Relaxed structures from a DFT study of an O vacancy near the interface of amorphous HfO2 on amorphous SiO2

They can include metastable forms and reference structures, such as a clean host or a free molecule. Learned potentials proposed many of the starting structures, and made any amorphous part.

A reaction's end (H2Hf40O149Si35, charge +2), relaxed in r2SCAN:
226
Lattice="11 0 0 0 11 0 0 0 24.3671" pbc="T T T"
O 7.027 3.741 0.057
Hf 8.051 7.381 0.133
Si 7.988 2.423 0.174
Hf 3.291 10.79 0.217
O 0.774 8.733 0.48
O 1.216 3.297 0.553
O 7.023 1.294 0.907
Hf 4.349 7.646 0.904
O 9.309 2.85 1.06
Hf 10.63 4.656 1.137
O 6.27 8.025 1.246
O 1.609 0.293 1.251
Hf 10.805 10.37 1.287
O 9.057 8.752 1.374
O 8.744 5.854 1.451
Hf 7.275 10.11 1.471
O 9.046 0.184 1.948
O 3.981 0.905 1.851
O 3.369 9.278 1.896
Hf 2.236 2.138 2.051
O 0.677 5.921 2.276
O 4.198 3.396 2.491
O 3.479 6.733 2.48
Hf 5.673 1.975 2.659
O 0.217 1.547 2.92
O 7.394 3.037 2.948
O 0.231 9.156 2.948
O 5.838 10.809 2.902
Hf 9.27 1.923 3.067
O 9.845 4.17 3.214
Hf 7.919 4.991 3.154
Hf 1.679 7.683 3.199
O 7.582 9.181 3.29
O 1.621 3.555 3.402
Hf 9.371 8.309 3.384
Hf 3.725 10.487 3.49
Hf 4.01 5.09 3.649
O 5.992 5.518 3.604
O 2.571 1.051 3.909
O 8.2 0.63 4.331
Hf 0.42 5.046 4.31
O 8.361 6.69 4.286
O 10.951 7.15 4.401
O 2.736 8.805 4.503
O 5.391 1.705 4.605
O 2.225 6.027 4.603
Hf 6.687 10.143 4.817
Hf 1.137 2.038 4.948
O 10.015 2.356 5.152
O 4.697 10.191 5.2
O 3.897 3.917 5.323
O 9.323 9.119 5.284
O 7.66 4.441 5.402
O 6.185 8.211 5.416
O 0.307 0.2 5.584
O 4.522 6.313 5.575
Hf 6.584 6.261 5.611
O 1.283 3.915 5.827
Hf 9.231 0.38 6.031
O 10.206 5.336 6.007
Hf 4.155 8.372 6.103
Hf 9.857 7.34 6.196
Hf 4.473 2.22 6.292
Hf 9.102 3.657 6.511
O 2.451 1.651 6.577
Hf 2.771 5.179 6.584
O 7.338 10.675 6.667
O 8.081 6.781 7.042
O 8.421 1.862 7.14
Hf 0.88 10.09 7.085
O 0.48 8.049 7.167
O 2.812 9.69 7.325
O 4.908 0.58 7.486
O 3.199 7.026 7.484
O 5.937 2.908 7.565
O 9.88 10.303 7.689
O 3.431 3.702 7.944
O 5.118 8.751 7.872
O 0.049 3.028 8.036
O 1.261 5.539 8.079
O 5.821 5.752 8.108
Hf 6.8 1.016 8.156
O 8.862 4.266 8.433
Hf 1.865 2.237 8.451
O 0.974 0.404 8.602
Hf 1.711 7.436 8.826
Hf 7.798 5.989 8.911
Hf 4.029 10.351 8.877
Hf 5.139 4 9.22
Hf 10.839 4.614 9.241
Hf 4.936 7.357 9.289
O 9.751 6.457 9.425
O 3.354 1.27 9.481
O 6.123 10.485 9.499
O 8.446 1.052 9.631
Hf 10.181 10.766 9.648
O 3.254 8.497 9.698
O 0.455 8.918 9.678
O 6.975 7.594 9.751
O 5.988 2.18 10.027
O 3.809 5.802 9.953
O 6.93 4.575 10.182
O 1.414 3.551 10.297
Hf 7.993 2.825 10.586
O 1.098 6.323 10.577
O 9.102 9.278 10.584
Hf 7.098 9.405 10.782
O 9.841 3.656 10.899
Hf 10.41 7.686 10.934
O 4.025 3.631 11.007
O 10.911 0.878 11.058
O 3.974 10.561 11.208
Hf 4.228 1.657 11.337
O 5.298 8.329 11.331
Hf 2.611 5.05 11.41
Hf 0.299 2.574 11.854
O 8.883 6.878 12.082
Si 4.274 9.294 12.142
O 2.398 1.811 12.304
O 7.3 10.665 12.267
O 7.9 2.232 12.425
O 0.239 8.009 12.727
O 5.442 1.494 12.869
O 2.982 8.644 12.928
O 0.989 4.294 12.992
O 3.429 5.854 13.046
Si 6.978 1.041 13.051
H 7.401 8.347 13.438
Si 8.261 7.175 13.492
O 5.128 9.779 13.467
O 0.341 1.811 13.74
Si 1.883 1.393 13.803
O 2.099 10.821 14.092
Si 0.22 7.556 14.229
O 9.603 4.176 14.309
O 7.654 5.913 14.268
Si 2.437 9.304 14.294
Si 0.229 4.486 14.432
Si 4.269 5.989 14.397
O 5.27 7.322 14.41
O 7.318 0.848 14.629
O 5.09 4.611 14.643
O 0.474 6.075 14.713
O 9.532 7.702 14.67
O 2.806 2.198 14.84
Si 5.352 8.882 14.772
O 1.236 8.53 15.032
Si 8.372 4.77 15.184
H 9.379 7.184 15.509
O 3.746 9.225 15.493
O 6.653 9.434 15.554
O 0.663 3.788 15.815
O 7.228 3.817 15.829
O 3.428 6.251 15.781
Si 7.483 10.875 15.873
Si 5.599 3.902 16.017
Si 3.381 1.974 16.325
O 4.927 2.446 16.288
O 9.052 10.814 16.315
O 9.1 5.626 16.378
O 3.095 0.42 16.697
O 0.221 1.34 16.838
Si 0.844 2.84 17.109
Si 3.42 9.917 17.062
O 6.747 0.4 17.207
Si 4.164 6.177 17.237
O 5.062 4.82 17.261
O 2.449 2.786 17.364
O 5.237 7.399 17.419
Si 9.913 0.596 17.477
O 2.378 8.968 17.799
O 4.737 9.898 17.888
Si 8.872 5.758 17.993
O 9.092 1.781 18.249
O 7.517 6.546 18.182
Si 6.159 10.433 18.346
O 0.131 3.414 18.445
O 3.062 6.435 18.389
O 10.104 6.621 18.531
Si 6.38 7.562 18.587
O 7.002 9.063 18.551
O 10.29 10.52 18.622
O 8.69 4.323 18.67
Si 9.653 3.088 19.044
Si 2.556 7.861 19.018
O 5.919 0.25 19.68
O 1.135 7.692 19.675
Si 10.617 7.269 19.918
O 5.827 7.157 20.044
O 3.579 8.415 20.15
Si 9.845 10.214 20.161
O 9.802 8.609 20.32
O 8.381 10.8 20.504
O 9.655 2.925 20.659
Si 7.004 0.58 20.815
O 7.195 2.168 20.811
O 10.485 6.164 21.091
Si 4.666 7.625 21.081
O 10.912 10.936 21.138
Si 8.356 2.93 21.637
O 3.895 6.357 21.712
O 7.818 4.403 22
O 6.341 0.103 22.192
O 5.38 8.614 22.167
Si 0.437 0.374 22.6
O 0.996 1.912 22.569
O 5.198 4.293 22.631
O 1.049 7.537 22.552
Si 10.688 6.596 22.651
O 2.596 4.157 22.77
Si 3.868 5.197 22.87
O 1.737 10.32 22.915
O 8.552 2.11 23.034
Si 6.118 9.768 23.042
Si 6.679 4.692 23.135
O 9.439 7.455 23.138
Si 1.978 2.839 23.491
O 6.751 6.228 23.543
Si 1.603 8.706 23.489
O 10.826 5.356 23.686
O 10.432 0.063 23.794
O 3.19 8.65 23.832
O 7.499 9.346 23.774
O 3.1 1.818 24.079
O 3.936 5.967 24.282
O 5.252 10.213 24.358

A reaction's end (H2Hf40O149Si35, charge +2), relaxed in r2SCAN:
226
Lattice="11 0 0 0 11 0 0 0 24.3671" pbc="T T T"
O 7.023 3.733 0.053
Hf 8.049 7.391 0.086
Si 7.991 2.419 0.171
Hf 3.256 10.784 0.242
O 0.769 8.69 0.424
O 1.206 3.315 0.552
O 7.032 1.285 0.909
Hf 4.346 7.64 0.917
O 9.318 2.866 1.043
Hf 10.628 4.698 1.123
O 6.271 8.029 1.247
Hf 10.786 10.306 1.195
O 1.553 0.302 1.275
O 8.738 5.82 1.349
O 9.052 8.749 1.367
Hf 7.29 10.125 1.468
O 9.104 0.212 1.931
O 3.956 0.898 1.857
O 3.334 9.27 1.917
Hf 2.24 2.177 2.058
O 0.63 5.992 2.296
O 4.204 3.376 2.45
O 3.456 6.728 2.483
Hf 5.683 1.972 2.627
O 7.408 3.026 2.916
O 0.24 9.167 2.912
O 5.835 10.829 2.882
O 0.282 1.735 2.975
Hf 7.881 4.993 3.043
Hf 9.308 1.962 3.054
O 9.834 4.22 3.2
Hf 1.702 7.725 3.207
O 7.627 9.27 3.304
O 1.772 3.701 3.408
Hf 9.389 8.35 3.403
O 5.934 5.5 3.524
Hf 3.701 10.515 3.502
Hf 3.91 5.035 3.631
O 2.605 1.123 3.941
O 8.308 6.716 4.117
O 8.245 0.68 4.325
Hf 0.399 5.122 4.313
O 10.959 7.22 4.469
O 2.713 8.866 4.524
O 5.44 1.736 4.593
O 2.216 6.089 4.627
Hf 6.692 10.233 4.812
Hf 1.159 2.127 4.967
O 10.028 2.431 5.167
O 4.697 10.259 5.191
O 7.615 4.491 5.342
O 9.35 9.132 5.321
O 3.899 3.971 5.368
Hf 6.58 6.353 5.422
O 6.183 8.302 5.357
O 0.341 0.279 5.575
O 4.541 6.375 5.616
O 1.261 3.995 5.846
Hf 9.267 0.464 6.04
O 10.168 5.404 5.98
Hf 4.157 8.438 6.128
Hf 4.492 2.236 6.259
Hf 9.895 7.412 6.274
Hf 9.043 3.737 6.464
O 2.467 1.731 6.607
Hf 2.754 5.264 6.627
O 7.384 10.712 6.664
O 8.022 6.799 6.973
O 8.413 1.931 7.129
Hf 0.965 10.151 7.059
O 2.897 9.835 7.235
O 0.453 8.15 7.329
O 4.961 0.625 7.464
O 3.12 7.119 7.505
O 5.94 2.922 7.562
O 9.957 10.433 7.687
O 5.122 8.781 7.88
O 3.388 3.808 7.997
O 0.054 3.038 8.146
O 1.173 5.612 8.124
Hf 6.841 1.004 8.18
O 5.637 5.748 8.28
O 8.89 4.389 8.373
Hf 1.875 2.296 8.492
O 1.095 0.378 8.652
Hf 7.66 6.01 8.842
Hf 4.069 10.458 8.879
Hf 1.717 7.426 9.04
Hf 5.147 3.92 9.191
Hf 10.79 4.669 9.297
Hf 4.846 7.43 9.306
O 3.447 1.427 9.479
O 6.145 10.49 9.523
O 8.498 1.145 9.615
O 9.538 6.511 9.599
Hf 10.208 10.862 9.635
O 6.898 7.6 9.726
O 3.198 8.713 9.655
O 3.368 6.16 10.008
O 0.437 8.893 9.966
O 6.009 2.185 10.068
O 6.944 4.557 10.147
O 9.022 9.358 10.314
O 1.376 3.61 10.377
Hf 7.992 2.849 10.626
O 0.856 6.323 10.692
Hf 7.103 9.352 10.887
O 9.802 3.747 10.961
O 4.025 3.785 10.978
Hf 10.177 7.754 10.963
O 10.916 0.998 11.052
O 3.972 10.687 11.191
O 5.195 8.351 11.269
Hf 4.218 1.773 11.384
Hf 2.507 5.12 11.466
Hf 0.255 2.666 11.937
Si 4.202 9.355 12.046
O 7.305 10.753 12.246
O 2.39 1.877 12.33
O 8.208 7.956 12.293
O 7.909 2.303 12.477
H 10.712 10.115 12.631
O 2.881 8.698 12.77
O 5.443 1.567 12.898
O 3.396 5.949 13.046
O 10.411 7.019 12.978
H 10.123 9.818 12.982
Si 6.981 1.1 13.068
O 1.043 4.334 13.136
O 5.074 9.774 13.385
Si 8.763 7.234 13.588
Si 1.883 1.398 13.816
O 0.336 1.786 13.765
O 7.961 5.927 14.062
O 2.108 10.819 14.076
Si 2.414 9.286 14.193
O 9.704 4.079 14.346
O 5.355 7.304 14.329
Si 4.299 6.012 14.353
O 5.065 4.599 14.544
Si 10.987 7.398 14.538
O 7.333 0.869 14.633
Si 0.293 4.451 14.595
O 1.142 8.489 14.729
Si 5.374 8.868 14.666
O 2.81 2.184 14.858
O 9.476 7.947 14.907
Si 8.441 4.753 15.118
O 0.477 6.006 15.099
O 3.719 9.144 15.392
O 6.687 9.422 15.416
O 7.22 3.813 15.626
O 3.496 6.283 15.754
Si 7.528 10.84 15.825
O 0.728 3.659 15.919
Si 5.614 3.87 15.894
O 4.985 2.4 16.195
Si 3.448 1.916 16.309
O 9.097 10.806 16.261
O 9.071 5.457 16.415
O 3.193 0.347 16.629
O 0.309 1.221 16.895
Si 3.465 9.835 16.984
O 6.791 0.309 17.178
Si 0.935 2.712 17.201
O 5.086 4.753 17.168
Si 4.229 6.133 17.204
O 2.547 2.665 17.421
O 5.333 7.309 17.412
Si 9.947 0.525 17.467
O 2.412 8.903 17.731
O 4.799 9.776 17.785
Si 8.914 5.663 18
O 9.149 1.716 18.252
O 7.558 6.415 18.303
Si 6.2 10.33 18.3
O 3.125 6.389 18.358
O 10.145 6.559 18.498
O 7.064 8.979 18.527
O 0.237 3.267 18.55
Si 6.442 7.479 18.606
O 10.264 10.416 18.597
O 8.795 4.249 18.74
Si 2.589 7.811 18.972
Si 9.726 2.995 19.089
O 5.94 0.146 19.634
O 1.168 7.637 19.622
Si 10.65 7.213 19.879
O 5.844 7.142 20.064
O 3.593 8.39 20.112
Si 9.855 10.149 20.148
O 9.843 8.547 20.323
O 8.392 10.726 20.525
O 9.681 2.812 20.703
Si 7.006 0.512 20.781
O 7.203 2.101 20.771
O 10.517 6.122 21.071
Si 4.666 7.612 21.072
O 10.944 10.907 21.086
Si 8.346 2.862 21.626
O 3.885 6.352 21.711
O 7.813 4.341 21.979
O 6.312 0.084 22.161
O 5.358 8.601 22.174
Si 0.449 0.362 22.55
O 1.068 7.544 22.489
O 1.001 1.903 22.559
O 5.198 4.285 22.624
Si 10.71 6.597 22.617
O 2.601 4.152 22.778
Si 3.873 5.193 22.869
O 1.753 10.318 22.901
O 8.52 2.062 23.038
Si 6.086 9.769 23.038
Si 6.687 4.672 23.113
O 9.457 7.454 23.111
Si 1.621 8.692 23.447
Si 1.966 2.839 23.495
O 6.775 6.214 23.5
O 10.423 0.03 23.721
O 10.872 5.383 23.677
O 3.193 8.64 23.841
O 7.478 9.357 23.768
O 3.075 1.817 24.108
O 3.957 5.966 24.283
O 5.223 10.227 24.352

A reaction's end (H2Hf40O149Si35, charge +2), relaxed in r2SCAN:
226
Lattice="11 0 0 0 11 0 0 0 24.3671" pbc="T T T"
O 5.249 10.168 0.012
O 7.029 3.71 0.078
Hf 8.06 7.357 0.128
Si 7.995 2.395 0.189
Hf 3.29 10.765 0.236
O 0.778 8.697 0.469
O 1.224 3.285 0.567
O 7.037 1.264 0.935
Hf 4.358 7.621 0.918
O 9.317 2.829 1.075
Hf 10.636 4.646 1.134
O 1.603 0.268 1.273
O 6.279 7.995 1.266
Hf 10.808 10.324 1.268
O 9.062 8.729 1.381
O 8.752 5.828 1.452
Hf 7.28 10.081 1.485
O 3.987 0.873 1.869
O 3.354 9.242 1.921
O 9.071 0.157 1.961
Hf 2.249 2.12 2.061
O 0.682 5.905 2.285
O 4.218 3.36 2.503
O 3.487 6.697 2.493
Hf 5.689 1.943 2.682
O 0.242 9.128 2.946
O 5.836 10.778 2.923
O 0.242 1.574 2.953
O 7.405 3.014 2.966
Hf 9.284 1.903 3.071
O 9.853 4.154 3.223
Hf 7.925 4.97 3.154
Hf 1.694 7.664 3.204
O 7.59 9.165 3.306
O 1.68 3.562 3.417
Hf 9.378 8.292 3.387
Hf 3.727 10.462 3.507
O 5.988 5.48 3.623
Hf 3.994 5.044 3.662
O 2.585 1.032 3.925
O 8.198 0.612 4.334
Hf 0.426 5.027 4.316
O 8.359 6.671 4.279
O 10.957 7.132 4.409
O 2.741 8.782 4.526
O 5.41 1.679 4.635
O 2.227 6.009 4.624
Hf 6.689 10.124 4.838
Hf 1.15 2.021 4.958
O 10.019 2.335 5.168
O 4.695 10.183 5.228
O 9.327 9.103 5.29
O 3.92 3.893 5.361
O 7.663 4.423 5.423
O 6.178 8.194 5.435
O 0.319 0.187 5.607
Hf 6.571 6.235 5.6
O 4.508 6.308 5.587
O 1.291 3.89 5.84
Hf 9.232 0.37 6.031
O 10.207 5.315 6.007
Hf 4.15 8.364 6.122
Hf 9.865 7.323 6.19
Hf 4.492 2.182 6.322
Hf 9.109 3.635 6.523
O 2.465 1.623 6.6
Hf 2.775 5.169 6.596
O 7.342 10.655 6.687
O 8.086 6.756 7.029
O 8.405 1.845 7.139
Hf 0.877 10.096 7.125
O 0.465 8.056 7.185
O 2.807 9.687 7.364
O 3.212 7.008 7.532
O 4.937 0.542 7.554
O 5.935 2.869 7.611
O 9.877 10.323 7.698
O 5.113 8.757 7.899
O 3.419 3.691 7.967
O 0.045 3.021 8.062
O 1.227 5.54 8.053
O 5.798 5.713 8.093
Hf 6.827 0.973 8.212
Hf 1.866 2.246 8.46
O 8.855 4.245 8.456
O 0.971 0.413 8.663
Hf 7.777 5.952 8.873
Hf 1.67 7.421 8.853
Hf 4.052 10.309 8.914
Hf 5.11 3.971 9.25
Hf 10.843 4.621 9.275
Hf 4.878 7.302 9.259
O 3.357 1.258 9.492
O 9.677 6.426 9.53
O 8.467 1.151 9.637
O 6.217 10.405 9.648
Hf 10.168 10.84 9.645
O 6.953 7.597 9.662
O 3.221 8.46 9.714
O 0.411 8.906 9.708
O 3.788 5.747 9.955
O 5.98 2.169 10.071
O 6.898 4.592 10.193
O 1.397 3.519 10.309
O 1.056 6.269 10.539
O 9.07 9.391 10.544
Hf 7.986 2.884 10.602
O 9.835 3.685 10.937
Hf 7.109 9.159 10.876
Hf 10.331 7.73 10.966
O 4.007 3.603 11.053
O 10.742 0.864 11.197
O 3.969 10.507 11.184
Hf 4.202 1.626 11.33
O 5.233 8.198 11.302
Hf 2.576 5.039 11.444
Hf 0.286 2.581 11.899
O 8.535 7.438 12.066
Si 4.255 9.222 12.102
O 2.369 1.782 12.291
H 8.597 10.843 12.322
O 7.636 10.731 12.415
O 7.882 2.315 12.474
O 0.285 7.821 12.674
O 5.464 1.339 12.827
O 2.986 8.63 12.93
O 1.003 4.299 13.003
O 3.41 5.883 13.033
Si 7.004 1.147 13.15
O 5.244 9.701 13.346
Si 8.276 7.412 13.668
Si 1.88 1.379 13.81
O 0.341 1.796 13.764
H 7.25 8.428 13.791
O 2.117 10.811 14.058
O 7.776 5.981 14.234
Si 0.096 7.588 14.248
O 9.618 4.147 14.252
Si 2.416 9.287 14.286
Si 0.217 4.528 14.445
Si 4.24 5.997 14.393
O 5.249 7.315 14.432
O 5.043 4.605 14.601
O 9.539 7.947 14.559
O 7.28 0.943 14.718
O 0.401 6.103 14.737
Si 5.379 8.885 14.735
O 2.823 2.192 14.819
O 1.198 8.546 14.988
Si 8.411 4.793 15.148
O 3.763 9.253 15.44
O 6.554 9.555 15.612
O 7.209 3.832 15.71
O 0.685 3.793 15.799
O 3.401 6.247 15.777
Si 5.6 3.911 15.966
Si 7.448 10.938 15.954
Si 3.381 1.978 16.316
O 4.928 2.454 16.262
O 9.025 10.877 16.333
O 9.166 5.4 16.434
O 3.089 0.42 16.676
O 0.214 1.367 16.853
Si 3.433 9.916 17.032
Si 0.84 2.869 17.109
O 5.078 4.829 17.218
Si 4.159 6.171 17.223
O 6.753 0.45 17.311
O 2.45 2.791 17.355
O 5.211 7.409 17.421
Si 9.903 0.637 17.497
O 2.407 8.938 17.759
O 4.727 9.928 17.893
Si 8.882 5.734 17.981
O 7.519 6.544 18.077
O 9.093 1.826 18.272
O 0.13 3.451 18.447
O 3.06 6.403 18.385
Si 6.144 10.427 18.393
O 10.091 6.633 18.524
Si 6.393 7.543 18.553
O 6.992 9.056 18.552
O 10.273 10.546 18.632
O 8.688 4.373 18.816
Si 2.567 7.842 18.992
Si 9.663 3.123 19.081
O 1.145 7.697 19.657
O 5.899 0.193 19.758
Si 10.625 7.268 19.898
O 5.862 7.128 20.024
O 3.601 8.383 20.128
Si 9.849 10.213 20.167
O 9.822 8.609 20.326
O 8.385 10.782 20.541
O 9.686 2.891 20.694
O 7.205 2.147 20.832
Si 7.008 0.559 20.856
O 10.502 6.161 21.079
Si 4.696 7.6 21.055
O 10.93 10.929 21.139
Si 8.376 2.902 21.654
O 3.93 6.337 21.71
O 7.841 4.375 22.03
O 5.396 8.602 22.149
O 6.36 0.103 22.251
O 1.07 7.515 22.544
Si 0.452 0.359 22.598
O 1.016 1.895 22.583
O 5.211 4.265 22.644
Si 10.703 6.579 22.638
O 2.614 4.14 22.783
Si 3.888 5.182 22.87
O 1.751 10.303 22.925
O 8.56 2.079 23.055
O 9.456 7.434 23.144
Si 6.118 9.742 23.054
Si 6.691 4.66 23.15
Si 1.991 2.825 23.506
Si 1.618 8.681 23.483
O 6.759 6.197 23.558
O 10.841 5.343 23.684
O 10.443 0.042 23.79
O 3.2 8.63 23.847
O 7.498 9.315 23.79
O 3.103 1.802 24.114
O 3.95 5.953 24.284

A reaction's end (H2Hf40O149Si35, charge +2), relaxed in r2SCAN:
226
Lattice="11 0 0 0 11 0 0 0 24.3671" pbc="T T T"
O 7.049 3.727 0.109
Hf 8.052 7.406 0.092
Si 8.006 2.409 0.221
Hf 3.346 10.765 0.238
O 0.844 8.688 0.522
O 1.215 3.296 0.57
O 7.034 1.285 0.938
Hf 4.365 7.578 0.898
O 9.332 2.848 1.088
Hf 10.644 4.648 1.148
O 6.264 8.097 1.168
O 1.621 0.275 1.271
O 9.063 8.771 1.321
Hf 10.831 10.348 1.277
Hf 7.292 10.128 1.424
O 8.745 5.902 1.475
O 9.077 0.186 1.925
O 4.011 0.892 1.872
O 3.483 9.288 1.859
Hf 2.261 2.119 2.057
O 0.696 5.902 2.279
O 4.217 3.383 2.51
O 3.475 6.708 2.482
Hf 5.693 1.967 2.689
O 0.238 1.545 2.945
O 0.216 9.133 2.941
O 5.872 10.802 2.898
O 7.417 3.027 2.97
Hf 9.291 1.909 3.082
O 9.854 4.168 3.218
Hf 7.928 4.99 3.157
Hf 1.664 7.656 3.195
O 7.583 9.153 3.233
Hf 9.358 8.276 3.337
O 1.647 3.545 3.415
Hf 3.756 10.471 3.491
O 6 5.501 3.609
Hf 4.011 5.07 3.668
O 2.596 1.035 3.922
O 8.218 0.603 4.322
Hf 0.428 5.021 4.318
O 8.369 6.673 4.301
O 10.956 7.133 4.381
O 2.754 8.795 4.465
O 5.404 1.688 4.627
O 2.224 6.012 4.616
Hf 6.723 10.097 4.8
Hf 1.152 2.013 4.952
O 10.023 2.341 5.162
O 9.29 9.104 5.238
O 4.73 10.169 5.197
O 3.899 3.885 5.341
O 7.663 4.427 5.431
O 6.197 8.175 5.397
O 0.309 0.181 5.587
Hf 6.584 6.23 5.637
O 4.525 6.286 5.563
O 1.278 3.888 5.842
Hf 9.23 0.37 6.037
O 10.205 5.326 5.995
Hf 4.163 8.354 6.092
Hf 9.851 7.339 6.154
Hf 4.482 2.181 6.313
Hf 9.115 3.634 6.524
O 2.451 1.616 6.602
Hf 2.766 5.147 6.586
O 7.343 10.644 6.662
O 8.407 1.844 7.144
O 8.11 6.795 7.056
Hf 0.891 10.101 7.106
O 0.445 8.058 7.175
O 2.809 9.646 7.35
O 3.193 7 7.446
O 4.915 0.535 7.508
O 5.93 2.853 7.6
O 9.878 10.295 7.693
O 5.128 8.701 7.848
O 3.418 3.685 7.954
O 0.054 3.027 8.078
O 1.226 5.551 8.076
O 5.83 5.73 8.07
Hf 6.803 0.916 8.203
O 8.897 4.299 8.43
Hf 1.868 2.217 8.475
O 0.946 0.409 8.62
Hf 1.741 7.446 8.777
Hf 7.78 5.977 8.896
Hf 4.093 10.32 8.924
Hf 5.138 3.969 9.21
Hf 10.838 4.619 9.28
Hf 4.956 7.348 9.296
O 3.358 1.248 9.5
O 8.471 1.107 9.619
O 6.135 10.375 9.552
Hf 10.132 10.838 9.644
O 9.633 6.395 9.733
O 3.27 8.48 9.693
O 0.511 8.925 9.7
O 6.967 7.547 9.777
O 3.817 5.779 9.904
O 5.985 2.153 10.069
O 6.918 4.563 10.163
O 1.406 3.564 10.32
O 1.123 6.365 10.538
O 9.124 9.283 10.54
Hf 7.991 2.851 10.591
O 9.841 3.651 10.917
Hf 10.481 7.779 10.911
O 4.023 3.619 10.986
Hf 7.151 9.227 11.022
O 10.913 0.919 11.054
O 3.945 10.558 11.245
Hf 2.6 5.056 11.344
O 5.217 8.259 11.334
Hf 4.252 1.655 11.353
Hf 0.305 2.598 11.905
Si 4.244 9.265 12.13
O 7.247 10.855 12.072
O 2.414 1.867 12.322
O 7.862 2.369 12.461
O 7.874 8.089 12.692
O 0 7.843 12.79
Si 6.966 1.125 12.994
O 5.413 1.542 12.957
O 0.892 4.361 13.024
O 3.349 5.849 12.99
O 2.976 8.629 12.965
H 9.734 10.276 13.231
O 5.176 9.733 13.441
H 10.102 10.839 13.549
Si 1.921 1.406 13.815
O 0.364 1.756 13.751
O 2.229 10.845 14.094
O 9.496 4.328 14.235
Si 8.109 7.774 14.218
Si 4.177 5.93 14.336
O 5.227 7.224 14.315
Si 2.454 9.312 14.325
Si 0.12 4.619 14.446
Si 0.01 7.682 14.379
O 7.473 0.692 14.487
O 4.962 4.542 14.581
O 7.723 6.276 14.667
Si 5.35 8.758 14.685
O 0.3 6.183 14.836
O 2.811 2.213 14.873
O 9.528 8.175 14.89
O 1.211 8.603 15.011
O 7.032 8.98 15.106
Si 8.36 4.886 15.259
O 3.858 9.21 15.536
O 7.154 3.875 15.704
O 3.357 6.262 15.716
Si 7.586 10.666 15.664
O 0.593 3.803 15.765
Si 5.548 3.903 15.959
O 4.91 2.451 16.339
Si 3.361 1.966 16.36
O 8.967 10.783 16.453
O 9.202 5.234 16.582
O 6.329 10.816 16.641
O 3.146 0.392 16.723
O 0.138 1.371 16.808
Si 0.768 2.877 17.07
Si 3.464 9.899 17.145
O 5.026 4.856 17.183
Si 4.109 6.189 17.16
O 5.174 7.442 17.327
O 2.371 2.767 17.358
Si 9.897 0.613 17.535
O 2.38 8.913 17.767
O 7.41 6.413 18.023
Si 8.809 5.648 18.079
O 4.607 9.934 18.237
Si 6.152 10.321 18.176
O 9.054 1.773 18.312
O 3.049 6.399 18.349
O 0.059 3.434 18.426
Si 6.34 7.474 18.499
O 6.99 8.969 18.459
O 9.942 6.635 18.607
O 10.364 10.535 18.638
O 8.622 4.314 18.955
Si 2.527 7.808 18.998
Si 9.633 3.073 19.129
O 6.454 0.491 19.179
O 1.093 7.621 19.601
Si 10.584 7.245 19.939
O 5.784 7.099 19.957
O 3.518 8.318 20.177
Si 9.975 10.213 20.19
O 9.848 8.619 20.368
Si 7.134 0.573 20.636
O 8.567 10.861 20.599
O 9.71 2.817 20.735
O 7.207 2.147 20.901
O 10.504 6.142 21.116
Si 4.649 7.527 21.052
O 0.109 10.884 21.118
Si 8.401 2.874 21.706
O 3.912 6.238 21.671
O 6.225 10.844 21.734
O 7.89 4.358 22.07
O 5.38 8.449 22.176
Si 0.523 0.329 22.61
O 1.039 1.876 22.601
O 5.248 4.228 22.643
O 1.074 7.538 22.556
Si 10.714 6.595 22.665
O 2.622 4.105 22.769
Si 3.906 5.122 22.863
Si 6.111 9.727 22.883
O 1.823 10.292 22.967
O 8.569 2.047 23.1
O 9.463 7.462 23.131
Si 6.716 4.652 23.166
Si 1.994 2.819 23.527
Si 1.658 8.67 23.52
O 6.772 6.191 23.56
O 10.846 5.364 23.707
O 7.487 9.374 23.676
O 3.243 8.583 23.846
O 10.478 10.98 23.756
O 5.264 10.363 24.125
O 3.111 1.828 24.161
O 3.969 5.901 24.27
